Relaxed structures from a DFT study of an O vacancy near the interface of orthorhombic Hf0.5Zr0.5O2(100) on amorphous SiO2

They can include metastable forms and reference structures, such as a clean host or a free molecule. Learned potentials proposed many of the starting structures, and made any amorphous part.

A reaction's end (H2Hf25O173Si37Zr25), relaxed in HSE06 under constraints:
262
Lattice="11.3069 0 0 0.0483 11.343 0 0 0 25.8547" pbc="T T T"
O 9.697 7.989 0.017
O 11.208 10.257 0.046
O 6.75 1.071 0.179
O 2.891 6.002 0.167
O 4.964 7.649 0.24
O 9.318 1.9 0.288
O 0.354 6.787 0.319
O 7.276 8.852 0.256
O 4.906 4.142 0.41
O 2.457 10.923 0.375
Zr 2.417 1.838 0.957
Zr 9.12 4.133 0.957
Hf 1.1 4.977 0.951
Hf 3.566 9.296 1.057
Zr 11.3 8.6 1.203
Zr 4.655 5.844 1.308
Zr 6.838 10.694 1.284
Hf 10.467 0.61 1.437
Hf 5.918 2.791 1.369
Hf 8.234 7.405 1.405
O 4.244 1.627 1.787
O 10.915 3.721 1.844
O 8.794 10.758 1.75
O 6.598 6.213 1.874
O 1.866 8.465 1.883
O 7.692 3.338 2.434
O 2.021 3.417 2.442
O 5.324 10.102 2.41
O 0.934 1.103 2.455
O 8.893 5.623 2.591
O 9.91 7.942 2.561
O 6.477 1.035 2.749
O 3.211 5.598 2.665
O 4.158 7.933 2.666
O 11.034 10.242 2.685
O 0.712 6.164 2.933
O 5.297 4.061 3.003
O 7.49 8.706 2.958
O 3.019 10.761 3.029
O 9.797 1.64 3.103
Zr 4.595 0.52 3.617
Zr 0.26 2.863 3.617
Zr 2.424 7.339 3.617
Zr 7.062 5.133 3.657
Zr 9.27 9.71 3.721
Hf 7.953 1.829 4.021
Hf 3.434 4.094 4.024
Hf 10.313 6.315 4.018
Hf 5.654 8.606 3.97
Hf 1.261 10.895 3.98
O 3.522 2.007 4.471
O 10.356 4.261 4.522
O 5.845 6.554 4.477
O 1.262 8.812 4.494
O 8.112 11.121 4.531
O 0.52 1.299 5.021
O 9.579 8.11 5.05
O 5.071 10.362 5.038
O 7.305 3.579 5.058
O 2.764 5.835 5.121
O 1.693 3.565 5.236
O 8.485 5.841 5.223
O 6.205 1.313 5.344
O 3.966 8.095 5.273
O 10.724 10.395 5.258
O 9.181 2.053 5.747
O 4.697 4.286 5.713
O 0.2 6.553 5.71
O 6.977 8.845 5.668
O 2.485 11.109 5.711
Zr 2.317 1.814 6.281
Zr 9.114 4.105 6.298
Zr 4.575 6.364 6.293
Zr 0.087 8.648 6.263
Zr 6.86 10.906 6.288
Hf 10.364 0.65 6.594
Hf 8.13 7.447 6.591
Hf 3.653 9.694 6.622
Hf 5.866 2.903 6.663
Hf 1.375 5.159 6.658
O 6.432 6.266 7.113
O 1.931 8.588 7.114
O 4.136 1.785 7.205
O 10.95 4.017 7.171
O 8.673 10.874 7.175
O 0.821 1.166 7.581
O 9.903 7.982 7.628
O 7.632 3.464 7.713
O 3.151 5.684 7.69
O 5.417 10.262 7.684
O 8.787 5.721 7.847
O 11.022 10.252 7.798
O 1.991 3.423 7.947
O 4.263 8.013 7.888
O 6.515 1.191 7.977
O 0.768 6.302 8.336
O 7.525 8.588 8.321
O 9.779 1.794 8.41
O 5.258 3.999 8.42
O 3.072 10.872 8.355
Zr 0.179 2.921 8.939
Zr 6.95 5.259 8.91
Zr 2.481 7.464 8.909
Zr 9.232 9.754 8.88
Zr 4.744 0.662 8.959
Hf 1.205 10.872 9.105
Hf 10.227 6.467 9.188
Hf 7.941 1.942 9.333
Hf 3.442 4.071 9.345
Hf 5.709 8.73 9.294
O 1.21 8.839 9.578
O 5.711 6.649 9.688
O 10.366 4.408 9.851
O 3.553 1.991 10.01
O 8.274 11.29 9.957
O 0.646 1.271 10.097
O 9.635 8.189 10.209
O 2.756 5.841 10.252
O 10.71 10.438 10.34
O 5.089 10.493 10.317
O 7.318 3.73 10.393
O 8.442 5.998 10.395
O 6.208 1.474 10.614
O 1.631 3.564 10.637
O 3.923 8.244 10.557
O 7.031 8.994 10.934
O 0.1 6.632 11.018
O 9.164 2.224 11.121
O 4.678 4.334 11.059
O 2.192 10.868 11.062
Zr 2.171 1.576 11.5
Zr 9.045 4.294 11.483
Zr 4.454 6.435 11.467
Zr 0.214 8.762 11.45
Hf 10.007 0.438 11.671
Zr 6.782 10.986 11.674
Hf 1.205 5.243 11.843
Hf 8.253 7.589 11.829
Hf 5.928 3.055 12.07
O 6.401 6.382 12.137
Hf 3.461 9.673 12.127
O 10.863 3.965 12.489
O 0.275 1.492 12.608
H 1.632 7.924 12.613
O 8.483 11.144 12.6
O 2.929 5.878 12.821
O 3.476 0.798 12.903
O 9.855 8.247 12.868
O 8.804 5.816 12.974
O 11.004 10.355 12.958
O 6.087 1.269 13.104
O 5.257 10.35 13.121
O 7.47 3.82 13.207
H 1.045 7.589 13.194
O 4.63 7.711 13.187
O 1.917 3.208 13.268
Si 0.284 2.876 13.424
O 4.513 3.319 13.519
O 7.302 8.28 13.525
Si 6.124 7.231 13.559
Si 4.829 0.472 13.765
O 0.798 5.602 13.873
Si 10.312 9.309 14.011
O 2.605 9.679 13.953
Si 7.838 5.163 14.127
Si 3.184 3.445 14.375
Si 2.26 6.034 14.361
O 6.508 6.012 14.599
O 11.028 2.678 14.872
O 0.24 8.75 14.888
Si 1.844 8.887 15.117
O 9.188 9.636 15.134
O 3.003 4.839 15.155
O 2.444 7.374 15.216
O 4.77 0.642 15.388
O 2.869 2.299 15.473
O 8.719 4.991 15.466
O 0.37 0.307 15.979
Si 11.056 1.768 16.206
Si 4.117 1.79 16.363
O 9.513 7.364 16.443
O 5.064 3.114 16.517
O 9.508 1.565 16.617
Si 9.242 8.959 16.621
O 1.857 9.589 16.599
Si 9.409 5.779 16.714
O 10.801 5.026 17.065
Si 0.601 10.482 17.11
O 0.532 2.641 17.317
O 7.491 3.061 17.317
O 7.831 9.169 17.445
O 10.508 9.669 17.371
Si 6.03 3.568 17.734
O 3.692 1.362 17.87
Si 8.692 2.164 17.87
Si 11.072 3.819 18.124
O 6.077 5.145 18.125
O 8.608 5.569 18.084
O 0.939 11.275 18.486
O 8.072 0.948 18.716
O 9.723 3.103 18.703
Si 7.106 8.92 18.903
O 5.547 2.744 19.034
Si 7.316 5.804 18.982
O 5.494 9.078 19.2
Si 4.254 1.832 19.337
O 0.65 4.327 19.346
O 7.303 7.374 19.276
O 1.297 6.886 19.694
O 7.835 9.945 19.922
Si 8.484 0.053 19.992
Si 0.355 10.924 19.953
O 10.112 11.257 20.035
O 4.715 0.527 20.14
O 0.563 9.347 20.077
O 3.292 2.643 20.375
O 7.446 5.056 20.399
Si 1.169 5.424 20.377
O 3.103 8.714 20.404
Si 1.569 8.22 20.574
Si 4.707 8.794 20.613
O 2.638 5.072 20.91
O 1.019 0.4 21.133
O 5.08 4.324 21.228
O 8.051 0.848 21.305
Si 3.564 3.878 21.425
O 5.209 7.447 21.361
Si 4.7 0.163 21.721
Si 6.588 4.599 21.685
O 0.202 5.52 21.676
O 5.063 9.935 21.709
O 1.097 7.932 22.099
O 7.252 3.243 22.233
O 3.28 0.434 22.382
Si 7.271 1.65 22.431
O 5.778 1.048 22.531
Si 1.702 0.634 22.563
O 6.513 5.755 22.82
Si 0.474 6.621 22.84
Si 5.486 7.009 22.898
O 3.346 3.645 23.018
O 1.38 2.106 23.155
O 4.115 6.664 23.664
O 10.423 6.775 23.693
O 1.247 10.905 23.68
O 8.096 1.409 23.804
O 6.192 8.202 23.761
O 1.637 6.213 23.867
Si 2.488 2.834 24.133
Si 2.853 6.937 24.673
O 3.296 1.732 24.973
O 2.695 8.466 25.165
Si 7.937 1.913 25.302
Si 10.204 6.45 25.282
Si 5.896 8.674 25.26
Si 1.15 11.094 25.267
O 1.862 3.576 25.49
O 10.69 4.806 25.538
O 5.226 10.099 25.641
O 7.448 3.413 25.66
O 0.596 1.215 25.787
O 8.655 5.904 25.832

A reaction's end (H2Hf25O173Si37Zr25), relaxed in HSE06:
262
Lattice="11.3069 0 0 0.0483 11.343 0 0 0 25.8547" pbc="T T T"
O 9.691 7.982 0.023
O 11.206 10.25 0.055
O 6.746 1.061 0.188
O 2.887 5.996 0.166
O 4.959 7.643 0.243
O 9.314 1.89 0.292
O 0.35 6.782 0.327
O 7.27 8.848 0.26
O 4.901 4.135 0.414
O 2.454 10.919 0.384
Zr 2.41 1.833 0.966
Zr 9.114 4.126 0.962
Hf 1.096 4.973 0.962
Hf 3.558 9.288 1.063
Zr 11.29 8.592 1.213
Zr 4.646 5.836 1.314
Zr 6.83 10.685 1.297
Hf 10.461 0.603 1.446
Hf 5.911 2.782 1.375
Hf 8.224 7.398 1.408
O 4.236 1.622 1.798
O 8.787 10.752 1.758
O 10.909 3.714 1.85
O 6.589 6.207 1.879
O 1.857 8.463 1.893
O 7.683 3.331 2.44
O 2.011 3.408 2.449
O 5.309 10.097 2.421
O 0.925 1.095 2.467
O 8.884 5.615 2.591
O 9.896 7.936 2.568
O 3.192 5.591 2.663
O 4.149 7.923 2.67
O 11.025 10.233 2.697
O 6.467 1.027 2.758
O 0.698 6.162 2.943
O 5.285 4.059 3.004
O 7.475 8.705 2.96
O 3.008 10.756 3.046
O 9.788 1.632 3.11
Zr 4.585 0.514 3.63
Zr 0.249 2.854 3.626
Zr 2.414 7.334 3.624
Zr 7.053 5.125 3.659
Zr 9.259 9.704 3.73
Hf 7.945 1.817 4.03
Hf 3.421 4.086 4.027
Hf 10.297 6.308 4.024
Hf 5.639 8.604 3.977
Hf 1.25 10.888 3.995
O 3.512 2.002 4.483
O 10.338 4.254 4.523
O 5.83 6.549 4.479
O 1.252 8.801 4.514
O 8.099 11.111 4.54
O 0.511 1.292 5.038
O 7.295 3.567 5.063
O 2.748 5.825 5.122
O 9.564 8.104 5.056
O 5.059 10.358 5.053
O 1.678 3.56 5.235
O 8.465 5.836 5.219
O 3.945 8.091 5.278
O 10.714 10.385 5.275
O 6.199 1.302 5.356
O 4.686 4.276 5.715
O 0.18 6.544 5.726
O 6.96 8.842 5.671
O 2.471 11.1 5.724
O 9.175 2.036 5.754
Zr 2.306 1.809 6.295
Zr 9.096 4.09 6.297
Zr 4.565 6.355 6.285
Zr 0.068 8.64 6.275
Zr 6.853 10.901 6.306
Hf 10.361 0.641 6.618
Hf 8.104 7.443 6.591
Hf 3.642 9.695 6.637
Hf 5.851 2.887 6.675
Hf 1.355 5.147 6.662
O 6.406 6.267 7.118
O 4.129 1.758 7.212
O 10.939 4.002 7.159
O 1.908 8.582 7.157
O 8.675 10.855 7.181
O 0.826 1.143 7.606
O 9.875 7.968 7.631
O 7.617 3.449 7.721
O 3.132 5.688 7.688
O 5.406 10.26 7.699
O 8.738 5.701 7.819
O 11.034 10.219 7.828
O 1.988 3.414 7.928
O 4.261 8.013 7.888
O 6.512 1.178 7.998
O 7.504 8.594 8.325
O 9.776 1.76 8.409
O 5.236 3.995 8.413
O 0.745 6.277 8.374
O 3.063 10.84 8.371
Zr 0.175 2.904 8.939
Zr 6.912 5.245 8.917
Zr 2.505 7.441 8.89
Zr 9.235 9.752 8.894
Zr 4.739 0.654 8.983
Hf 10.16 6.412 9.148
Hf 1.208 10.839 9.166
Hf 5.703 8.737 9.311
Hf 7.95 1.955 9.356
Hf 3.421 4.069 9.353
O 5.674 6.664 9.684
O 1.224 8.752 9.713
O 10.242 4.324 9.754
O 3.558 2.022 9.999
O 8.317 11.298 9.976
O 0.623 1.249 10.116
O 2.757 5.843 10.247
O 9.6 8.174 10.208
O 5.097 10.489 10.346
O 7.309 3.724 10.408
O 8.359 5.995 10.365
O 10.741 10.359 10.365
O 6.211 1.468 10.622
O 1.597 3.589 10.606
O 3.838 8.26 10.604
O 7.038 9.003 10.931
O 4.683 4.351 11.044
O 2.328 10.971 11.013
O 9.172 2.232 11.145
O 11.017 6.418 11.062
Zr 2.179 1.617 11.491
Zr 9.074 4.316 11.473
Zr 4.456 6.457 11.466
Zr 0.158 8.508 11.455
Hf 10.041 0.418 11.652
Zr 6.817 11.007 11.688
H 1.587 7.292 11.802
Hf 8.247 7.576 11.816
Hf 1.22 5.375 11.852
Hf 5.928 3.083 12.073
O 6.391 6.43 12.142
Hf 3.522 9.778 12.212
H 1.815 8.953 12.256
O 10.867 4.02 12.527
O 0.291 1.507 12.6
O 8.505 11.161 12.606
O 3.526 0.817 12.89
O 3.062 5.827 12.869
O 9.896 8.21 12.876
O 10.991 10.358 12.931
O 8.778 5.841 12.975
O 6.133 1.322 13.123
O 4.641 7.82 13.149
O 7.438 3.861 13.217
O 5.321 10.412 13.153
O 1.902 3.266 13.267
Si 0.28 2.892 13.407
O 4.502 3.345 13.536
O 7.326 8.325 13.511
Si 6.12 7.305 13.551
Si 4.874 0.538 13.787
O 0.842 5.884 13.797
Si 10.377 9.309 13.995
Si 7.804 5.203 14.126
O 2.798 9.826 14.093
Si 2.328 6.113 14.345
Si 3.163 3.492 14.378
O 6.486 6.081 14.596
O 0.395 8.7 14.691
O 11.047 2.684 14.867
Si 1.949 8.938 15.113
O 9.28 9.608 15.142
O 2.913 4.861 15.19
O 2.595 7.446 15.186
O 4.805 0.708 15.405
O 2.866 2.327 15.466
O 8.679 5.02 15.47
O 0.363 0.301 15.986
Si 11.057 1.771 16.197
Si 4.114 1.843 16.367
O 5.045 3.176 16.537
O 9.556 7.355 16.45
O 9.504 1.581 16.6
Si 9.269 8.943 16.633
O 1.833 9.575 16.616
Si 9.408 5.772 16.715
O 10.793 4.999 17.04
Si 0.605 10.491 17.129
O 0.533 2.628 17.321
O 7.484 3.072 17.316
O 7.85 9.155 17.441
O 10.527 9.656 17.385
Si 6.031 3.595 17.748
O 3.688 1.398 17.869
Si 8.688 2.171 17.858
Si 11.072 3.811 18.119
O 6.094 5.168 18.147
O 8.627 5.577 18.099
O 0.942 11.287 18.5
O 8.073 0.951 18.702
O 9.721 3.1 18.7
Si 7.117 8.921 18.901
O 5.552 2.762 19.045
Si 7.338 5.815 19.003
O 5.5 9.063 19.188
Si 4.255 1.85 19.339
O 0.645 4.334 19.338
O 7.335 7.385 19.301
O 1.29 6.889 19.693
O 7.828 9.961 19.914
Si 8.481 0.067 19.986
Si 0.352 10.931 19.964
O 10.108 11.259 20.034
O 4.71 0.535 20.131
O 0.567 9.354 20.084
O 3.296 2.652 20.386
O 7.457 5.06 20.418
Si 1.161 5.427 20.376
O 3.104 8.707 20.396
Si 1.569 8.22 20.575
Si 4.71 8.789 20.602
O 2.627 5.075 20.916
O 1.007 0.407 21.148
O 5.076 4.344 21.235
O 8.049 0.868 21.296
Si 3.562 3.889 21.435
O 5.211 7.447 21.36
Si 4.696 0.163 21.71
Si 6.585 4.607 21.697
O 0.192 5.522 21.674
O 5.064 9.937 21.691
O 1.096 7.929 22.1
O 7.238 3.246 22.247
O 3.277 0.427 22.378
Si 7.265 1.653 22.433
O 5.774 1.044 22.525
Si 1.702 0.633 22.573
O 6.512 5.763 22.832
Si 0.469 6.619 22.841
Si 5.48 7.015 22.901
O 3.346 3.65 23.028
O 1.383 2.106 23.166
O 4.107 6.669 23.662
O 10.42 6.771 23.698
O 1.248 10.903 23.69
O 8.086 1.403 23.806
O 6.18 8.211 23.763
O 1.631 6.21 23.867
Si 2.49 2.836 24.143
Si 2.846 6.934 24.675
O 3.296 1.732 24.983
O 2.687 8.462 25.172
Si 7.931 1.903 25.307
Si 10.2 6.444 25.288
Si 5.888 8.671 25.266
Si 1.147 11.088 25.276
O 1.859 3.572 25.5
O 10.685 4.801 25.545
O 7.443 3.403 25.665
O 5.218 10.094 25.654
O 0.591 1.208 25.797
O 8.65 5.898 25.835

A reaction's end (Hf25O173Si37Zr25), relaxed in HSE06:
260
Lattice="11.3069 0 0 0.0483 11.343 0 0 0 25.8547" pbc="T T T"
O 9.694 7.98 0.025
O 11.208 10.249 0.058
O 6.749 1.061 0.188
O 2.888 5.995 0.17
O 4.962 7.642 0.246
O 9.317 1.888 0.292
O 0.353 6.781 0.327
O 7.274 8.844 0.26
O 4.905 4.132 0.416
O 2.457 10.918 0.383
Zr 2.414 1.83 0.966
Zr 9.118 4.123 0.965
Hf 1.098 4.973 0.964
Hf 3.563 9.29 1.067
Zr 11.297 8.591 1.213
Zr 4.652 5.835 1.313
Zr 6.837 10.684 1.294
Hf 10.464 0.602 1.446
Hf 5.916 2.781 1.376
Hf 8.229 7.396 1.411
O 4.242 1.618 1.794
O 8.794 10.749 1.758
O 10.912 3.713 1.854
O 6.594 6.205 1.882
O 1.863 8.459 1.894
O 7.69 3.328 2.442
O 5.318 10.092 2.415
O 0.931 1.093 2.465
O 2.017 3.407 2.452
O 8.889 5.613 2.598
O 9.905 7.932 2.57
O 3.203 5.588 2.666
O 4.155 7.921 2.672
O 11.031 10.232 2.699
O 6.474 1.025 2.759
O 0.708 6.157 2.941
O 5.294 4.053 3.008
O 7.486 8.703 2.96
O 3.015 10.752 3.038
O 9.794 1.632 3.111
Zr 4.591 0.511 3.626
Zr 0.257 2.852 3.626
Zr 2.422 7.329 3.626
Zr 7.06 5.122 3.664
Zr 9.268 9.699 3.732
Hf 7.952 1.818 4.031
Hf 3.432 4.083 4.029
Hf 10.309 6.304 4.026
Hf 5.651 8.597 3.973
Hf 1.258 10.886 3.992
O 3.519 1.998 4.478
O 10.355 4.252 4.533
O 5.842 6.544 4.483
O 1.265 8.803 4.512
O 8.114 11.112 4.539
O 0.518 1.289 5.032
O 5.071 10.35 5.037
O 7.305 3.567 5.066
O 2.762 5.822 5.124
O 9.579 8.1 5.058
O 1.689 3.556 5.242
O 8.483 5.83 5.231
O 3.959 8.084 5.279
O 10.724 10.385 5.279
O 6.207 1.299 5.356
O 4.697 4.274 5.717
O 0.2 6.545 5.718
O 6.981 8.835 5.665
O 2.485 11.101 5.721
O 9.184 2.042 5.756
Zr 2.312 1.806 6.292
Zr 9.114 4.091 6.309
Zr 4.577 6.35 6.295
Zr 0.082 8.638 6.275
Zr 6.863 10.892 6.295
Hf 10.364 0.643 6.616
Hf 8.128 7.436 6.596
Hf 3.65 9.685 6.625
Hf 5.863 2.888 6.671
Hf 1.369 5.146 6.663
O 6.431 6.257 7.118
O 1.921 8.586 7.148
O 4.135 1.77 7.206
O 10.947 4.008 7.184
O 8.677 10.867 7.188
O 0.824 1.15 7.594
O 9.899 7.972 7.636
O 7.63 3.453 7.722
O 3.145 5.677 7.691
O 5.407 10.252 7.663
O 11.029 10.235 7.831
O 1.987 3.409 7.946
O 8.782 5.711 7.855
O 4.264 7.998 7.885
O 6.52 1.179 7.997
O 0.764 6.294 8.345
O 7.519 8.598 8.312
O 9.776 1.795 8.425
O 5.253 3.985 8.421
O 3.071 10.845 8.376
Zr 6.951 5.236 8.916
Zr 2.491 7.442 8.901
Zr 9.231 9.75 8.898
Zr 4.746 0.65 8.969
Zr 0.18 2.91 8.959
Hf 1.214 10.849 9.136
Hf 10.22 6.457 9.195
Hf 5.715 8.722 9.284
Hf 7.936 1.941 9.36
Hf 3.435 4.036 9.35
O 5.717 6.635 9.685
O 1.215 8.801 9.657
O 10.359 4.405 9.862
O 3.54 1.971 10.005
O 8.326 11.303 9.989
O 0.642 1.24 10.099
O 2.757 5.818 10.246
O 9.595 8.176 10.209
O 5.143 10.476 10.266
O 7.316 3.723 10.41
O 8.433 5.988 10.407
O 10.729 10.395 10.374
O 3.89 8.206 10.547
O 6.205 1.462 10.646
O 1.62 3.554 10.635
O 7.031 8.987 10.929
O 0.073 6.652 11.023
O 9.173 2.239 11.146
O 4.681 4.312 11.051
O 2.212 10.837 11.121
Zr 4.471 6.407 11.444
Zr 2.163 1.575 11.517
Zr 9.047 4.3 11.503
Zr 0.215 8.742 11.481
Hf 9.973 0.428 11.667
Zr 6.732 10.974 11.704
Hf 1.243 5.306 11.838
Hf 8.253 7.589 11.819
Hf 5.909 3.057 12.121
O 6.401 6.405 12.142
Hf 3.349 9.509 12.194
O 10.868 4.033 12.53
O 0.257 1.515 12.596
O 8.454 11.143 12.609
O 3.025 5.814 12.834
O 9.903 8.227 12.852
O 3.455 1.002 12.956
O 8.788 5.84 12.99
O 10.982 10.366 12.961
O 6.066 1.283 13.148
O 4.62 7.758 13.15
O 5.165 10.402 13.09
O 7.454 3.846 13.228
O 1.885 3.289 13.278
Si 0.271 2.895 13.413
Si 6.115 7.277 13.547
O 7.295 8.327 13.506
O 4.525 3.429 13.576
Si 4.771 0.509 13.778
O 0.817 5.917 13.751
Si 10.328 9.299 14.01
O 2.655 9.81 14.046
Si 7.814 5.195 14.139
Si 2.294 6.133 14.317
Si 3.157 3.515 14.385
O 6.493 6.068 14.602
O 0.306 8.687 14.764
O 11.021 2.686 14.867
Si 1.872 8.921 15.118
O 9.216 9.609 15.138
O 2.878 4.891 15.176
O 2.556 7.45 15.187
O 4.729 0.665 15.406
O 2.852 2.36 15.48
O 8.685 5.011 15.483
O 0.352 0.308 15.986
Si 11.044 1.776 16.2
Si 4.09 1.829 16.367
O 5.05 3.143 16.531
O 9.523 7.362 16.46
O 9.495 1.578 16.61
Si 9.233 8.95 16.634
O 1.805 9.573 16.618
Si 9.399 5.777 16.729
O 10.789 5.015 17.058
Si 0.578 10.495 17.128
O 0.523 2.638 17.317
O 7.481 3.072 17.326
O 7.817 9.162 17.443
O 10.491 9.674 17.378
Si 6.021 3.581 17.747
O 3.664 1.397 17.875
Si 8.682 2.171 17.869
Si 11.066 3.815 18.125
O 6.078 5.158 18.14
O 8.613 5.574 18.108
O 0.92 11.287 18.501
O 8.063 0.951 18.712
O 9.718 3.101 18.707
Si 7.092 8.921 18.904
O 5.537 2.756 19.046
Si 7.316 5.81 19
O 5.479 9.071 19.196
Si 4.238 1.848 19.341
O 0.644 4.329 19.345
O 7.304 7.381 19.291
O 1.278 6.889 19.697
O 7.813 9.955 19.917
Si 8.467 0.06 19.992
Si 0.338 10.929 19.968
O 10.093 11.253 20.041
O 4.699 0.536 20.136
O 0.552 9.353 20.089
O 3.281 2.653 20.387
O 7.44 5.06 20.416
Si 1.157 5.426 20.38
O 3.091 8.709 20.404
Si 1.556 8.22 20.579
Si 4.694 8.792 20.612
O 2.627 5.082 20.917
O 0.993 0.407 21.15
O 5.069 4.333 21.241
O 8.035 0.858 21.303
Si 3.553 3.888 21.436
O 5.201 7.449 21.365
Si 4.686 0.167 21.716
Si 6.578 4.603 21.699
O 0.191 5.517 21.68
O 5.05 9.939 21.702
O 1.087 7.928 22.104
O 7.237 3.244 22.247
O 3.266 0.437 22.378
Si 7.256 1.651 22.437
O 5.764 1.047 22.532
Si 1.69 0.635 22.574
O 6.506 5.76 22.833
Si 0.466 6.616 22.845
Si 5.476 7.013 22.903
O 3.332 3.651 23.028
O 1.371 2.106 23.17
O 4.106 6.668 23.667
O 10.417 6.767 23.701
O 1.245 10.901 23.69
O 8.084 1.403 23.807
O 6.182 8.207 23.764
O 1.63 6.21 23.871
Si 2.481 2.834 24.144
Si 2.845 6.934 24.68
O 3.291 1.729 24.979
O 2.688 8.462 25.176
Si 7.934 1.903 25.308
Si 10.202 6.442 25.291
Si 5.891 8.669 25.267
Si 1.149 11.087 25.277
O 1.858 3.57 25.504
O 10.689 4.799 25.549
O 7.447 3.403 25.667
O 5.221 10.093 25.651
O 0.594 1.207 25.797
O 8.653 5.896 25.839
